Relaxed structures from a DFT study of Be on Al's site at the antiphase boundary on (110) in AlAs (F-43m)

They can include metastable forms and reference structures, such as a clean host or a free molecule. Learned potentials proposed many of the starting structures, and made any amorphous part.

A guest at one site (Al107As108Be, charge -1), relaxed in r2SCAN:
216
Lattice="0 11.3577 0 -12.0466 0 0 0 0 36.3408" pbc="T T T"
Al -10.039 3.055 0.909
Al -6.023 3.055 0.909
Al -2.008 3.055 0.909
As -8.031 4.476 0.892
As -4.016 4.476 0.892
As 0 4.476 0.893
Al -10.039 8.734 0.909
Al -6.023 8.734 0.909
Al -2.008 8.734 0.909
As -8.031 10.155 0.892
As -4.015 10.155 0.892
As 0 10.155 0.892
Al -8.031 0.218 2.897
Al -4.015 0.218 2.897
Al 0 0.218 2.897
As -10.039 1.637 2.93
As -6.023 1.637 2.93
As -2.008 1.637 2.93
Al -8.031 5.897 2.897
Al -4.016 5.897 2.896
Al 0 5.896 2.898
As -10.039 7.316 2.93
As -6.023 7.316 2.929
As -2.008 7.316 2.93
Al -10.039 3.077 4.943
Al -6.023 3.077 4.942
Al -2.008 3.077 4.943
As -8.031 4.484 4.889
As -4.016 4.484 4.889
As 0 4.484 4.892
Al -10.039 8.755 4.943
Al -6.023 8.756 4.942
Al -2.008 8.755 4.943
As -8.031 10.163 4.89
As -4.015 10.163 4.89
As 0 10.163 4.889
As -10.039 1.547 6.905
As -6.023 1.546 6.904
As -2.008 1.547 6.905
As -10.04 7.223 6.905
As -6.023 7.224 6.904
As -2.007 7.223 6.905
Al -8.032 0.084 7
Al -4.015 0.084 7
Al 0 0.085 7
Al -8.031 5.762 7
Al -4.016 5.762 7
Al 0 5.761 7.006
Al -8.031 4.177 8.986
Al -4.016 4.177 8.986
Al 0 4.179 8.997
Al -8.033 9.856 8.985
Al -4.014 9.856 8.985
Al 0 9.856 8.984
As -10.039 2.716 9.074
As -6.023 2.713 9.073
As -2.008 2.716 9.074
As -10.04 8.394 9.072
As -6.023 8.396 9.07
As -2.007 8.394 9.072
Al -6.024 1.176 11.046
Al -10.044 6.86 11.046
Al -6.024 6.863 11.044
Al -2.003 6.86 11.046
Al -10.041 1.185 11.05
Al -2.006 1.185 11.05
As 0 5.45 11.101
As -8.032 5.457 11.083
As -4.015 5.457 11.083
As -8.035 11.13 11.086
As -4.012 11.13 11.086
As 0 11.133 11.083
As -10.046 2.626 13.043
As -6.024 2.624 13.038
As -2.001 2.626 13.043
As -6.024 8.309 13.042
Al -8.037 4.037 13.083
Al -4.01 4.037 13.083
Al 0 4.063 13.135
As -10.046 8.29 13.051
As -2.001 8.29 13.05
Al -8.043 9.716 13.09
Al -4.005 9.716 13.09
Al 0 9.717 13.084
Al -10.052 1.24 15.101
Al -6.023 1.197 15.063
Al -1.995 1.24 15.101
As -8.037 5.463 15.072
As -4.01 5.463 15.072
Al -10.086 6.835 15.067
Al -1.961 6.835 15.067
Al -6.023 6.868 15.057
As -8.045 11.156 15.072
As -4.002 11.156 15.072
As 0 11.151 15.067
As 0 5.376 15.189
As -6.024 2.634 17.06
As -10.158 2.711 17.06
As -1.889 2.711 17.06
Al -8.079 4.01 17.06
Al -3.968 4.01 17.06
Be 0 4.04 17.06
As -10.042 8.293 17.06
As -6.024 8.304 17.06
As -2.006 8.293 17.06
Al -8.039 9.716 17.06
Al -4.008 9.716 17.06
Al 0 9.718 17.06
As 0 5.376 18.93
Al -10.052 1.24 19.018
Al -1.995 1.24 19.018
As -8.037 5.463 19.048
As -4.01 5.463 19.048
As -8.045 11.156 19.047
As -4.002 11.156 19.047
Al -6.023 1.197 19.056
Al -10.086 6.836 19.053
Al -1.961 6.836 19.053
Al -6.024 6.868 19.063
As 0 11.151 19.052
Al -8.037 4.037 21.036
Al -4.01 4.037 21.036
Al 0 4.064 20.985
Al -8.042 9.716 21.03
Al -4.005 9.716 21.03
Al 0 9.717 21.035
As -10.046 2.626 21.077
As -6.024 2.624 21.082
As -2.001 2.626 21.077
As -10.046 8.29 21.069
As -6.024 8.309 21.077
As -2.001 8.29 21.069
As 0 5.45 23.018
As -8.031 5.457 23.036
As -4.015 5.457 23.036
As -8.035 11.13 23.033
As -4.012 11.13 23.034
As 0 11.133 23.037
Al -10.041 1.185 23.069
Al -6.024 1.176 23.073
Al -2.006 1.185 23.069
Al -10.044 6.86 23.073
Al -6.023 6.863 23.075
Al -2.003 6.86 23.073
As -10.039 2.716 25.046
As -6.023 2.713 25.046
As -2.008 2.716 25.045
As -10.04 8.394 25.048
As -6.023 8.396 25.049
As -2.007 8.394 25.048
Al -8.031 4.177 25.133
Al -4.016 4.177 25.133
Al 0 4.179 25.122
Al -8.033 9.856 25.134
Al -4.014 9.856 25.134
Al 0 9.856 25.135
Al -8.032 0.084 27.12
Al -4.015 0.084 27.12
Al 0 0.085 27.12
Al -8.031 5.762 27.119
Al -4.016 5.762 27.12
Al 0 5.761 27.114
As -10.039 1.547 27.214
As -6.023 1.546 27.215
As -2.008 1.547 27.214
As -10.039 7.223 27.215
As -6.023 7.224 27.216
As -2.008 7.223 27.215
Al -10.039 3.077 29.177
Al -6.023 3.077 29.177
Al -2.008 3.077 29.177
As -8.031 4.484 29.231
As -4.016 4.484 29.231
As 0 4.484 29.227
Al -10.039 8.755 29.177
Al -6.023 8.756 29.177
Al -2.008 8.755 29.177
As -8.031 10.163 29.23
As -4.015 10.163 29.23
As 0 10.163 29.23
Al -8.031 0.218 31.223
Al -4.015 0.218 31.223
Al 0 0.218 31.223
As -10.039 1.637 31.19
As -6.023 1.637 31.19
As -2.008 1.637 31.19
Al -8.031 5.897 31.223
Al -4.016 5.897 31.223
Al 0 5.896 31.221
As -10.039 7.316 31.19
As -6.023 7.316 31.19
As -2.008 7.316 31.19
Al -10.039 3.055 33.21
Al -6.023 3.055 33.21
Al -2.008 3.055 33.21
As -8.031 4.476 33.227
As -4.016 4.476 33.227
As 0 4.476 33.226
Al -10.039 8.734 33.21
Al -6.023 8.734 33.211
Al -2.008 8.734 33.21
As -8.031 10.155 33.227
As -4.015 10.155 33.227
As 0 10.155 33.227
Al -8.031 0.215 35.23
Al -4.015 0.215 35.23
Al 0 0.215 35.23
As -10.039 1.638 35.23
As -6.023 1.638 35.23
As -2.008 1.638 35.23
Al -8.031 5.894 35.23
Al -4.016 5.894 35.23
Al 0 5.894 35.23
As -10.039 7.317 35.23
As -6.023 7.317 35.23
As -2.008 7.317 35.23
